Relaxed surfaces of RbSeS (P-1)

Miller indices refer to the conventional cell with roughly a = 7.1 Å, b = 9.4 Å, c = 12.0 Å, alpha = 79.9°, beta = 87.7°, gamma = 76.4°. A slab's termination, or an adsorbate's site, needn't be the most stable one. Unless it was free, the lattice is the bulk crystal's, which may come from another functional.

A (110) slab (16 Rb, 16 S and 16 Se atoms), relaxed in r2SCAN+rVV10:
48
Lattice="10.3148 0 0 1.5812 11.9278 0 0 0 25.7719" pbc="T T F"
Rb 8.081 1.278 8.117
Rb 3.324 2.091 8.147
S 4.637 5.105 8.065
S 7.026 11.056 8.142
Se 10.319 9.723 8.182
Se 10.415 3.921 8.287
Rb 7.071 7.606 8.271
S 1.743 11.045 8.304
S 10.193 6.063 8.637
Rb 2.787 7.935 8.585
Se 4.954 10.662 8.792
Se 6.107 4.093 9.341
Se 10.586 2.795 10.403
Se 9.461 9.413 10.414
Rb 2.328 5.494 10.996
S 5.161 7.638 11.036
Se 5.011 9.833 11.059
Rb 5.971 0.32 11.222
S 8.584 2.416 11.263
S 3.515 2.458 11.457
Se 5.205 3.873 11.562
S 10.95 8.325 11.628
Rb 1.8 11.409 11.613
Rb 8.433 5.945 11.651
S 1.237 5.836 14.144
Rb 3.754 8.216 14.121
Rb 10.387 2.751 14.159
Se 6.982 10.288 14.21
S 8.672 11.702 14.314
Rb 4.635 1.913 14.55
S 3.603 11.745 14.509
Se 7.176 4.327 14.713
S 7.026 6.522 14.736
Rb 9.859 8.667 14.776
Se 2.727 4.748 15.358
Se 1.602 11.366 15.369
Se 6.08 10.067 16.43
Se 7.234 3.499 16.98
S 1.994 8.097 17.135
Rb 9.4 6.226 17.187
S 10.444 3.116 17.467
Rb 5.116 6.555 17.501
Se 1.772 10.24 17.485
Rb 7.282 0.142 17.625
S 5.161 3.104 17.63
Se 1.868 4.437 17.59
Rb 2.525 0.955 17.655
S 7.55 9.055 17.707

A (010) slab (16 Rb, 16 S and 16 Se atoms), relaxed in r2SCAN+rVV10:
48
Lattice="7.0718 0 0 -0.5083 12.0214 0 0 0 33.5464" pbc="T T F"
Rb 5.16 11.413 8.077
Se 4.779 2.766 8.777
Se -0.016 3.065 9.446
S 4.246 6.462 9.539
Rb 0.681 6.698 9.62
S 0.464 10.109 9.78
Se 3.983 8.603 9.941
S 3.932 1.159 10.016
Se 5.903 9.451 11.126
S 0.014 3.997 11.452
Rb 3.346 3.878 11.717
Rb 6.697 0.758 11.971
Rb 5.333 6.488 12.826
Rb 2.014 9.609 12.754
Se 3.037 0.897 13.44
S 1.626 6.39 13.368
S 4.926 9.326 14.39
S 1.392 0.235 14.764
Se 4.714 1.968 14.781
S 4.24 4.085 15.052
Rb 0.757 3.698 15.242
Se 1.924 7.293 15.36
Se 4.266 7.699 15.723
Rb 3.416 11.134 16.64
Rb -0.036 9.783 16.906
Se 6.694 1.197 17.824
Se 1.965 1.603 18.186
Rb 3.131 5.198 18.305
S 6.721 4.81 18.494
Se 6.247 6.928 18.766
S 2.497 8.661 18.783
S 5.527 11.591 19.156
Se 0.852 7.998 20.107
S 2.262 2.506 20.178
Rb 5.627 2.408 20.72
Rb 1.367 11.308 20.793
Rb 4.263 8.138 21.576
Rb 0.543 5.018 21.829
S 3.875 4.899 22.095
Se 4.549 11.467 22.42
S -0.043 7.737 23.53
Se 6.977 0.293 23.606
S 2.916 10.808 23.766
Rb 3.207 2.198 23.926
S 6.715 2.433 24.008
Se 3.905 5.83 24.101
Se 6.182 6.13 24.769
Rb 5.292 9.505 25.469

A (001) slab (8 Rb, 8 S and 8 Se atoms), relaxed in r2SCAN+rVV10 with the first 10 atoms held:
24
Lattice="7.0718 0 0 2.1985 9.0909 0 0 0 26.4794" pbc="T T F"
Se 3.503 7.472 11.363
S 4.357 4.221 11.721
Rb 7.24 5.976 11.709
S 8.938 8.896 11.796
Rb 2.232 1.818 12.586
Rb 5.856 2.315 13.894
S 1.349 4.328 14.684
Rb 3.046 7.248 14.77
S 5.929 9.003 14.759
Se 6.784 5.752 15.116
S 4.787 8.571 7.995
Rb 4.075 5.346 8.523
Rb 8.45 8.769 8.542
S 7.536 4.911 8.606
Se 7.394 3.077 9.804
Se 5.235 8.583 10.132
Se 5.078 2.688 10.307
Se 3.011 1.445 16.173
Se 5.051 4.641 16.347
Se 0.694 1.056 16.676
Rb 1.837 4.455 17.938
S 2.751 8.313 17.873
Rb 6.212 7.878 17.957
S 5.5 4.653 18.485

A (1-10) slab (24 Rb, 24 S and 24 Se atoms), relaxed in r2SCAN+rVV10 with the first 26 atoms held:
72
Lattice="12.0321 0 0 -1.953 12.8362 0 0 0 30.2241" pbc="T T F"
Rb 3.688 5.856 12.415
Rb 5.036 9.693 12.879
Rb 4.092 0.226 13.073
S 8.533 9.703 13.533
S 9.415 3.323 13.656
Se 1.52 8.691 13.753
Rb 9.764 6.612 13.964
Se 2.077 3.225 14.291
Rb 9.828 0.06 14.417
Se 1.091 1.05 14.579
S 4.221 3.169 14.738
S 2.382 10.322 14.963
Se 7.789 3.731 15.083
Se 1.234 6.756 15.141
S 6.641 0.165 15.261
S 4.801 7.319 15.486
Se 7.932 9.438 15.646
Rb -0.805 10.427 15.807
Se 6.945 7.263 15.933
Rb 11.29 3.875 16.26
Se 7.503 1.796 16.471
S -0.393 7.165 16.568
S 0.49 0.785 16.691
Rb 4.931 10.261 17.151
Rb 3.987 0.794 17.345
Rb 5.334 4.631 17.809
Rb 4.298 6.198 8.328
Rb 6.822 1.71 8.462
S 10.156 2.232 8.489
Se 3.188 1.431 8.629
S 9.101 8.66 8.595
Rb 9.5 11.998 8.664
Se 1.664 8.436 9.156
Rb 9.501 5.461 9.437
Se 0.82 6.214 9.44
Se 7.143 8.702 9.605
Se 1.08 12.217 9.836
S 4.137 3.004 9.875
S 3.515 8.56 10.28
S 6.409 5.177 10.503
Se 9.575 1.974 10.619
Rb 0.89 2.805 10.813
S 4.756 12.343 10.783
Se 6.93 12.533 11.037
Rb -1.057 9.118 11.265
S -0.581 12.396 11.288
Se 7.136 7.094 11.374
S 0.18 5.971 11.546
Rb 6.566 2.486 12.312
Rb 2.457 8.001 17.912
S 8.842 4.516 18.678
Se 1.886 3.393 18.85
S 7.65 10.927 18.936
Rb 10.08 1.37 18.959
Se 0.14 10.791 19.188
Rb 8.132 7.682 19.412
S 2.314 10.981 19.441
Se -0.553 8.513 19.605
S 2.614 5.31 19.721
S 5.508 1.927 19.944
S 4.885 7.483 20.349
Se 5.989 11.106 20.388
Se 1.879 1.785 20.619
Se 8.203 4.273 20.784
Rb -0.479 5.026 20.787
Se 7.359 2.051 21.068
S -0.079 1.827 21.629
Se 5.834 9.057 21.596
Rb 9.602 11.325 21.561
S -1.134 8.255 21.735
Rb 2.201 8.777 21.763
Rb 4.724 4.289 21.897

A (1-12) slab (32 Rb, 32 S and 32 Se atoms), relaxed in r2SCAN+rVV10 with the first 46 atoms held:
96
Lattice="12.9839 0 0 4.6955 16.1783 0 0 0 29.0743" pbc="T T F"
S 1.422 3.276 11.574
S 8.77 4.002 11.848
Rb 7.75 0.727 11.959
Se 9.316 14.728 11.973
Rb 13.737 10.853 12.157
Se 14.804 14.186 12.234
Rb 5.087 16.149 12.208
Rb 7.25 11.861 12.361
S 6.066 7.531 12.537
S 12.61 7.675 12.492
Se 5.418 5.436 12.725
Se 11.186 13.427 12.725
S 10.537 11.332 12.913
S 3.994 11.187 12.958
Rb 9.354 7.002 13.089
Rb 11.516 2.714 13.242
Se 1.799 4.677 13.215
Rb 2.867 8.009 13.293
Rb 4.158 1.958 13.491
Se 7.288 4.134 13.477
S 7.833 14.861 13.602
Se 12.782 5.885 13.781
S 15.182 15.587 13.875
S 11.166 16.081 15.199
Se 8.871 9.604 15.294
S 0.836 0.628 15.473
Se 14.365 11.355 15.598
Rb 4.51 13.532 15.583
Rb 5.802 7.48 15.781
Rb 10.136 12.776 15.832
Se 6.869 10.812 15.859
Rb 12.299 8.488 15.985
S 4.675 4.302 16.117
S 11.115 4.158 16.162
Se 10.467 2.062 16.35
Se 3.251 10.054 16.349
S 2.602 7.958 16.537
S 9.043 7.814 16.582
Rb 1.419 3.628 16.714
Se 6.849 1.304 16.84
Rb 7.916 4.636 16.917
Rb 8.277 15.518 16.867
Se 12.337 0.761 17.101
Rb 13.903 14.763 17.115
S 12.882 11.488 17.226
S 7.247 12.213 17.5
Se 6.759 0.025 7.797
S 9.466 6.429 8.134
Se 12.172 1.892 8.311
Rb 8.533 14.291 8.422
Se 4.957 1.436 8.515
Rb 8.366 3.173 8.502
S 3.676 7.171 8.484
Se 13.588 9.233 8.622
Rb 2.737 4.111 8.73
Rb 15.085 14.798 8.777
Se 1.207 0.805 8.935
S 7.646 11.2 9.03
S 14.263 11.295 9.003
S 5.442 14.854 9.17
Rb 4.4 10.237 9.371
S 11.755 14.729 9.398
Rb 6.539 6.147 9.642
Rb 10.939 11.345 9.578
Se 9.745 7.975 9.662
Se 14.955 7.647 9.796
S 10.858 1.876 10.086
S 5.554 2.781 10.151
Rb 11.904 5.231 10.228
Se 7.797 9.301 10.152
Se 3.829 12.972 11.664
Se 4.84 2.517 17.41
Rb 9.748 10.259 18.846
Se 13.856 6.189 18.922
S 16.099 12.708 18.923
S 10.795 13.613 18.989
Se 6.698 7.842 19.278
Se 11.908 7.514 19.412
Rb 15.113 9.343 19.432
Rb 10.713 4.144 19.497
S 9.898 0.76 19.676
Rb 4.269 5.253 19.704
S 3.227 0.636 19.904
S 14.006 4.289 20.044
S 7.39 4.194 20.072
Se 7.461 14.685 20.14
Rb 6.568 0.692 20.298
Rb 5.932 11.378 20.344
Se 8.064 6.257 20.452
S 4.993 8.318 20.59
Rb 13.287 12.316 20.572
Se 16.696 14.054 20.559
Rb 13.119 1.199 20.653
Se 9.481 13.597 20.763
S 12.186 9.06 20.941
Se 14.893 15.465 21.278

A (-111) slab (24 Rb, 24 S and 24 Se atoms), relaxed in r2SCAN+rVV10 with the first 32 atoms held:
72
Lattice="12.9839 0 0 -6.125 12.4469 0 0 0 30.5974" pbc="T T F"
S 8.77 7.514 12.549
Se 1.799 9.037 12.624
Se -0.429 3.446 12.661
S 5.437 5.525 12.837
S 1.422 6.922 13.05
Se 7.288 9.001 13.225
Se 5.059 3.41 13.262
S -1.912 4.933 13.338
Se 7.061 2.328 14.042
Se 1.441 3.469 14.163
Rb -1.468 8.105 14.353
S 4.675 11.389 14.364
S -1.869 11.358 14.512
Rb -5.068 12.251 14.462
Rb 4.158 7.954 15.134
Rb 1.419 11.583 15.243
Rb 10.489 2.389 15.354
Rb 7.75 6.017 15.464
Rb 3.992 1.72 16.136
S 0.793 2.613 16.086
S 7.233 2.582 16.233
Rb 0.392 5.866 16.245
Se -2.517 10.502 16.434
Se 4.847 11.643 16.555
S 0.836 9.038 17.26
Se 6.849 10.562 17.335
Se 4.62 4.97 17.372
S -2.498 7.05 17.548
S 6.471 8.446 17.761
Se -0.647 10.526 17.936
Se 10.109 4.934 17.973
S 3.138 6.457 18.049
Se 7.13 2.163 8.066
S 1.504 5.174 8.44
Se 0.314 3.355 8.73
Se 1.574 1.356 9.141
S 5.994 3.632 9.206
Se 9.182 1.873 9.263
Rb 4.811 6.544 9.352
Rb 2.524 10.779 9.426
S -0.569 9.816 9.659
S 5.816 9.66 9.758
Rb -3.857 10.069 10.449
Rb -0.684 6.54 10.55
Rb 5.302 0.807 10.658
Rb 2.731 4.098 11.119
Rb 11.795 0.175 11.25
S 8.64 1.023 11.239
S 2.001 0.907 11.296
Rb 8.257 4.364 11.488
Se 5.344 8.944 11.792
Se -0.271 10.046 11.84
Se -0.805 3.926 18.758
Se 6.564 5.028 18.806
Rb 3.651 9.607 19.109
S 3.048 0.618 19.302
Rb 6.238 1.349 19.348
S 9.393 0.501 19.358
Rb -3.807 9.873 19.478
Rb -0.253 0.717 19.939
Rb -0.391 7.432 20.048
Rb 2.781 3.902 20.149
S 6.092 4.311 20.839
S -0.507 4.156 20.938
Rb 9.384 3.192 21.171
Rb 7.097 7.427 21.245
Se 2.726 12.098 21.334
S 5.914 10.339 21.391
Se 3.476 0.168 21.456
Se -1.39 10.617 21.868
S -2.58 8.797 22.158
Se 4.778 11.809 22.531

A (012) slab (24 Rb, 24 S and 24 Se atoms), relaxed in r2SCAN+rVV10 with the first 32 atoms held:
72
Lattice="7.0718 0 0 -3.1832 19.9987 0 0 0 32.4277" pbc="T T F"
Se 4.788 5.125 12.843
S 2.16 2.45 12.921
Se 2.447 4.635 13.03
S 3.039 8.293 13.333
S 3.556 13.684 13.711
Se 4.148 17.342 14.015
S -2.636 19.527 14.123
Se 1.808 16.852 14.202
Se 1.402 9.185 14.525
Rb 0.653 19.98 14.464
Se -0.313 7.539 14.891
Rb 4.737 10.595 15.132
Rb -0.951 14.838 15.54
S 4.776 2.963 15.757
Rb 1.27 2.982 16.193
Rb 3.636 6.322 16.234
S 0.548 12.016 16.162
S 1.174 17.287 16.265
S 0.129 6.341 16.671
Rb 2.673 14.464 16.888
Rb 4.057 18.708 17.296
Se 5.219 1.765 17.537
Se 3.503 0.119 17.902
Rb 1.069 9.323 17.963
Se -0.086 12.45 18.226
S 4.358 9.776 18.305
Se 4.645 11.961 18.413
S -1.834 15.619 18.717
S 1.866 1.011 19.094
Se 2.458 4.669 19.398
S 2.745 6.854 19.506
Se 0.117 4.179 19.585
S 1.134 0.489 8.047
Rb -1.227 12.709 8.703
Se 0.641 9.419 8.796
Se 6.503 1.461 8.993
S 2.253 12.755 8.971
Se 2.674 10.633 9.178
Se 1.553 19.896 9.439
Rb 2.779 2.784 9.621
S -1.06 15.682 10.103
Rb 3.927 7.716 10.205
S -0.741 9.906 10.459
S 5.347 4.81 10.727
Rb 2.654 15.705 10.742
Rb -1.711 18.905 10.897
S 1.784 18.909 11.419
Rb 0.455 7.138 11.647
Se -0.452 14.699 11.951
Rb 1.529 11.686 12.149
Rb 5.953 1.948 12.389
Se -1.897 12.864 12.456
Rb -1.048 7.356 20.039
Se 3.619 16.439 19.971
Rb 0.193 17.617 20.279
Se 2.174 14.604 20.476
Rb 4.45 2.166 20.781
S -0.062 10.394 21.009
Rb 3.434 10.398 21.53
S -0.442 4.494 21.701
Rb -0.932 13.598 21.686
S 2.463 19.396 21.969
Rb 0.979 1.588 22.223
S 2.782 13.621 22.325
Rb 2.126 6.52 22.807
Se 0.169 9.407 22.989
Se -0.952 18.67 23.25
Se 5.474 7.843 23.435
S -0.531 16.548 23.457
Se 1.081 19.884 23.631
Rb 2.949 16.593 23.724
S 3.771 8.815 24.381

A (012) slab (32 Rb, 32 S and 32 Se atoms), relaxed in r2SCAN+rVV10 with the first 32 atoms held:
96
Lattice="7.0718 0 0 -3.1832 19.9987 0 0 0 37.811" pbc="T T F"
Rb -0.951 14.838 15.54
S 4.776 2.963 15.757
Rb 1.27 2.982 16.193
Rb 3.636 6.322 16.234
S 0.548 12.016 16.162
S 1.174 17.287 16.265
S 0.129 6.341 16.671
Rb 2.673 14.464 16.888
Rb 4.057 18.708 17.296
Se 5.219 1.765 17.537
Se 3.503 0.119 17.902
Rb 1.069 9.323 17.963
Se -0.086 12.45 18.226
S 4.358 9.776 18.305
Se 4.645 11.961 18.413
S -1.834 15.619 18.717
S 1.866 1.011 19.094
Se 2.458 4.669 19.398
S 2.745 6.854 19.506
Se 0.117 4.179 19.585
Rb -1.037 7.307 19.848
Se 3.601 16.51 19.909
Se 1.885 14.864 20.274
Rb -0.137 17.92 20.515
Rb 4.431 2.165 20.923
S -0.097 10.289 21.14
S 2.746 19.342 21.546
S -0.516 4.614 21.649
Rb 3.468 10.308 21.577
Rb -1.238 13.648 21.618
S 2.327 13.666 22.054
Rb 0.983 1.791 22.271
S 1.171 0.327 8.03
Rb -1.254 12.7 8.716
Se 0.614 9.4 8.807
Se 6.541 1.347 8.924
S 2.224 12.739 8.985
Se 2.647 10.615 9.187
Se 1.574 19.818 9.417
Rb 2.794 2.712 9.499
S -1.072 15.668 10.136
Rb 3.905 7.674 10.18
S 5.37 4.772 10.52
S -0.768 9.885 10.47
Rb 2.642 15.684 10.769
Rb -1.687 18.89 10.955
S 1.804 18.885 11.425
Rb 0.424 7.126 11.694
Se -0.478 14.674 11.982
Rb 1.497 11.679 12.141
Rb 5.982 1.935 12.304
Se -1.925 12.829 12.458
Se 4.818 5.098 12.632
S 2.194 2.431 12.819
Se 2.493 4.605 12.901
S 3.084 8.188 13.372
S 3.544 13.592 13.768
Se 4.177 17.392 14.068
Se 1.838 16.893 14.203
S -2.633 19.577 14.177
Rb 3.878 0.017 14.457
Se 1.483 9.183 14.536
Se -0.309 7.625 14.958
Rb 4.718 10.622 15.14
Rb 2.385 6.008 22.671
Se 0.341 9.005 22.853
Se 5.62 7.446 23.275
Rb 3.226 16.613 23.354
S -0.518 17.051 23.634
Se 2.083 19.735 23.608
Se -0.257 19.236 23.742
S 3.56 3.038 24.043
S 4.02 8.442 24.439
Se 4.611 12.024 24.91
S -2.162 14.199 24.992
Se 2.286 11.531 25.179
Se 1.957 3.8 25.353
Rb 1.122 14.695 25.507
Rb 5.607 4.95 25.67
Se 0.51 1.956 25.829
Rb -0.392 9.504 26.117
S 2.116 17.743 26.386
Rb -1.464 17.738 26.856
Rb 4.461 0.946 27.042
S 0.799 6.744 27.341
S 1.734 11.858 27.291
Rb 3.198 8.956 27.631
S 1.104 0.961 27.675
Rb 4.309 13.917 28.312
Se 2.346 16.81 28.394
Se 4.457 6.015 28.624
S 4.879 3.891 28.826
Se 0.563 15.283 28.887
Se -0.582 7.229 29.004
Rb 1.286 3.93 29.095
S -1.139 16.303 29.781

A (102) slab (24 Rb, 24 S and 24 Se atoms), relaxed in r2SCAN+rVV10 with the first 28 atoms held:
72
Lattice="9.353 0 0 -1.1964 18.1385 0 0 0 29.7515" pbc="T T F"
Se 0.214 3.364 12.238
Rb 3.128 15.531 12.438
Rb -0.068 18.059 12.826
Se 5.523 10.193 12.982
Se 4.042 12.088 13.025
Se 3.748 2.62 13.172
Rb 2.292 5.985 13.269
S 5.218 18.123 13.268
S 5.127 4.283 13.593
S 4.524 8.452 13.912
Se 4.574 0.659 14.28
Rb 7.532 12.576 14.478
Rb 7.761 7.779 14.607
S 0.49 15.206 14.835
S 4.232 13.177 14.916
Rb 7.511 2.466 15.145
Rb 6.543 15.807 15.274
Se 1.345 9.586 15.471
S 1.394 1.793 15.84
S 0.792 5.961 16.158
Rb 3.627 4.259 16.483
S -0.496 10.26 16.483
Se 2.171 7.625 16.58
Se 0.68 16.296 16.726
Se 0.395 0.051 16.769
Rb 4.79 10.324 16.925
Rb 1.594 12.852 17.314
Se 5.704 6.881 17.513
Se 2.969 16.181 7.791
Se 2.739 8.644 8.361
Rb 1.492 12.291 8.822
Rb 2.236 3.017 8.874
Se 1.364 17.522 8.913
S 4.476 5.375 8.98
S 3.98 10.189 9.339
S 3.661 14.702 9.268
Se 2.771 6.612 9.632
Rb 5.56 17.424 9.924
Rb 6.049 12.725 10.131
S 3.641 0.452 10.507
S 9.06 2.032 10.541
Rb 5.969 7.787 10.494
Rb 5.991 3.057 10.733
Se -0.358 14.922 10.994
S -0.606 11.268 11.362
S -0.301 7.12 11.512
Rb 2.049 9.444 11.88
S 7.084 15.386 11.994
Se 0.558 12.997 12.071
Se 8.129 5.293 12.314
Se 7.142 4.951 17.437
Se 4.164 15.386 17.68
S 6.991 12.997 17.758
Rb 3.87 0.801 17.872
S 6.22 3.125 18.24
S 5.328 17.115 18.39
Se 5.08 13.461 18.758
Rb -0.073 7.187 19.019
S 6.212 8.213 19.211
S 2.277 9.793 19.245
Rb -0.051 2.458 19.258
Rb 8.026 15.658 19.621
Rb 8.515 10.959 19.828
Se 3.147 3.632 20.12
S 1.938 0.055 20.412
S 1.061 13.681 20.484
S 1.442 4.869 20.772
Se 3.358 10.861 20.839
Rb 3.682 7.228 20.878
Rb 3.23 16.092 20.929
Se 3.179 1.601 21.391
Se 1.753 12.202 21.961

A (011) slab (16 Rb, 16 S and 16 Se atoms), relaxed in r2SCAN+rVV10 with the first 26 atoms held:
48
Lattice="7.0718 0 0 1.6902 13.769 0 0 0 33.9932" pbc="T T F"
S 2.237 9.943 13.069
S 3.85 13.102 13.105
Rb 7.546 4.202 13.634
Rb 5.527 10.226 13.56
Se 2.447 1.302 14.059
Se 4.788 1.825 14.078
S 6.048 7.043 14.165
Rb 1.859 7.949 15.669
S 3.039 4.55 15.769
S 6.467 12.466 15.916
Rb 2.96 12.312 16.325
Se 5.193 9.009 16.779
Se 6.758 3.246 16.908
Se 6.909 10.667 17.085
Se 1.402 4.904 17.215
Rb 3.636 1.601 17.669
S 7.201 1.448 18.078
S 3.556 9.364 18.224
Rb 4.737 5.965 18.324
S 7.62 6.87 19.828
Se 1.808 12.088 19.915
Se 4.148 12.612 19.934
Rb 1.069 3.688 20.433
Rb 6.121 9.711 20.359
S 2.745 0.811 20.888
S 4.358 3.971 20.924
Se 7.304 12.811 7.7
Se 6.471 10.656 8.409
S 8.577 13.559 9.315
Rb 2.539 10.484 9.697
Rb 3.253 0.358 9.914
S 5.699 10.982 10.437
S 5.374 2.288 12.001
Se 6.778 7.345 12.1
Se 2.023 7.935 12.211
Rb 7.701 12.898 12.452
Rb 3.947 5.057 12.662
Rb 2.648 8.857 21.332
Rb 5.966 1.015 21.541
Se 4.573 5.979 21.782
Se 6.89 6.568 21.893
S 8.294 11.625 21.993
S 0.897 2.931 23.556
Rb 3.342 13.556 24.08
Rb 4.056 3.43 24.296
S 5.09 0.355 24.678
Se 7.196 3.257 25.584
Se 6.364 1.103 26.293

A (1-11) slab (24 Rb, 24 S and 24 Se atoms), relaxed in r2SCAN+rVV10 with the first 24 atoms held:
72
Lattice="12.9839 0 0 -3.2393 13.3079 0 0 0 28.6096" pbc="T T F"
S 11.115 6.911 12.439
S 4.675 7.037 12.356
S 6.471 2.554 12.671
S 0.836 3.327 12.737
Rb 7.916 7.577 13.035
Rb 1.419 6.552 13.114
Se 10.467 4.946 13.19
Rb 12.799 0.206 13.736
Se 6.849 4.349 13.868
Se 4.847 5.666 14.083
Rb 2.202 12.854 14.18
Se -0.647 3.898 14.268
Se 6.43 11.424 14.342
Rb 3.581 2.467 14.429
Se 0.936 9.656 14.526
Se -1.066 10.972 14.741
Rb 9.208 1.808 14.874
Se 8.3 10.376 15.419
Rb 4.364 8.77 15.496
Rb 10.851 7.745 15.574
S 4.947 11.995 15.873
S -0.688 12.768 15.938
S 7.652 8.411 16.171
S 1.108 8.284 16.253
S 5.922 9.14 7.896
Rb 9.19 8.513 8.134
S -0.609 9.546 8.095
Rb 2.648 9.749 8.283
Se 5.381 7.084 8.439
S 1.474 4.788 8.523
S 8.661 5.334 8.517
Se 1.594 6.702 9.597
Se -0.469 7.989 9.643
Rb 0.507 1.706 9.696
Rb 7.825 2.5 9.72
Se 7.08 6.132 9.836
Se 4.454 0.43 9.887
Se 8.865 11.724 9.932
Rb 11.515 4.773 10.008
Se 6.958 13.161 10.106
Rb 4.023 4.21 10.718
Se 3.172 12.717 10.795
Rb 5.831 9.918 11.021
Rb -0.679 11.003 11.13
S 10.648 1.594 11.381
S 3.087 0.982 11.532
S 2.647 10.721 11.546
S 9.039 10.646 11.842
S 9.728 4.676 16.767
S 5.935 1.032 17.077
S 3.136 4.601 17.063
S 11.358 0.42 17.229
Rb 6.462 4.318 17.479
Rb -0.048 5.403 17.589
Se 2.611 2.605 17.814
Rb 1.76 11.112 17.891
Se 11.809 2.161 18.504
Rb 7.252 10.549 18.602
Se 4.568 1.584 18.722
Se 9.902 3.598 18.678
Se -1.297 9.19 18.774
Rb 8.515 0.307 18.913
Rb -2.042 12.821 18.889
Se 6.252 7.332 18.967
Se 4.189 8.619 19.013
S 10.106 9.988 20.092
S 4.309 10.534 20.087
Se 0.402 8.238 20.171
Rb 3.135 5.572 20.326
S 6.392 5.775 20.515
Rb 9.577 6.808 20.475
S -0.139 6.181 20.714

A (112) slab (24 Rb, 24 S and 24 Se atoms), relaxed in r2SCAN+rVV10 with the first 28 atoms held:
72
Lattice="10.3148 0 0 -2.0513 16.1911 0 0 0 29.7532" pbc="T T F"
Rb 0.282 14.079 12.439
Rb 8.29 9.865 12.509
Rb 5.187 5.516 12.686
Rb 2.88 1.302 12.756
Rb 0.548 6.256 13.177
Rb 6.351 13.926 13.166
Se -0.023 2.67 13.694
Se 5.039 10.671 14.013
S 3.177 15.377 13.962
Se 5.206 8.354 14.637
S 1.661 3.572 14.787
S 6.959 3.618 14.848
Se 0.701 10.282 14.753
S -0.772 11.925 14.76
S 3.177 7.513 14.905
Se 9.435 0.849 15
S 8.475 7.559 14.966
S -1.458 15.397 14.993
Se 4.93 2.777 15.116
Se 5.097 0.46 15.74
S 4.908 11.945 15.791
Se -0.155 8.461 16.06
Rb 9.588 4.875 16.576
Rb 1.734 13.396 16.587
Rb 7.256 9.829 16.998
Rb 4.949 5.615 17.067
Rb 1.846 1.265 17.244
Rb 7.802 13.243 17.314
Rb 6.125 5.121 8.471
Se 7.245 13.474 8.63
Rb 0.217 13.913 8.786
Se 3.379 7.129 9.032
Rb 1.262 2.269 9.171
Se 7.21 15.958 9.223
Rb 4.991 11.032 9.34
S 8.558 3.354 9.514
Se 3.788 14.875 9.935
S 4.182 0.131 10.023
S 5.174 7.804 10.123
S 3.839 3.685 10.392
Se 2.437 5.409 10.398
Se 8.353 7.047 10.447
S 0 8.002 10.449
S 7.924 12.505 10.446
S 1.936 11.733 10.521
Se 8.413 4.756 11.209
S 8.145 16.041 11.168
Se 3.371 13.106 11.478
Rb 7.023 1.428 11.852
Rb 2.689 8.978 11.994
Rb 7.447 2.152 17.759
Rb 3.113 9.703 17.901
Se 4.714 14.216 18.275
Se 1.723 6.375 18.544
S -0.061 11.281 18.586
S 6.148 15.589 19.232
S -0.179 3.129 19.304
Se 1.783 4.084 19.306
S 0.161 14.817 19.307
Se 7.699 5.722 19.355
S 6.297 7.446 19.362
S 4.962 3.327 19.63
S 5.954 10.999 19.73
Se 4.297 12.446 19.818
S 1.578 7.777 20.24
Rb 5.145 0.098 20.413
Se 0.874 11.364 20.53
Rb 8.874 8.862 20.582
Se 6.757 4.002 20.721
Rb 7.867 13.408 20.968
Se 0.84 13.847 21.123
Rb 4.011 6.01 21.283

A (001) slab (8 Rb, 8 S and 8 Se atoms), relaxed in r2SCAN+rVV10:
24
Lattice="7.0718 0 0 2.1985 9.0909 0 0 0 26.4347" pbc="T T F"
Rb 5.283 0.351 8.067
S 5.279 7.02 8.657
S 0.813 2.142 8.943
Rb 2.491 5.077 8.927
Se 6.226 3.591 9.058
Se 4.715 8.476 10.203
Se 4.534 2.621 10.499
Se 2.394 8.18 10.693
Rb 5.908 5.801 11.761
S 2.129 6.338 11.894
Rb 1.482 2.364 12.347
S 5.042 2.726 12.628
S 4.737 8.431 13.806
Rb 8.296 8.793 14.087
S 7.649 4.819 14.54
Rb 3.87 5.356 14.673
Se 7.385 2.978 15.742
Se 5.245 8.536 15.936
Se 5.063 2.681 16.232
Se 3.552 7.566 17.377
Rb 7.288 6.08 17.507
S 8.966 9.016 17.492
S 4.499 4.138 17.778
Rb 2.297 1.715 18.368
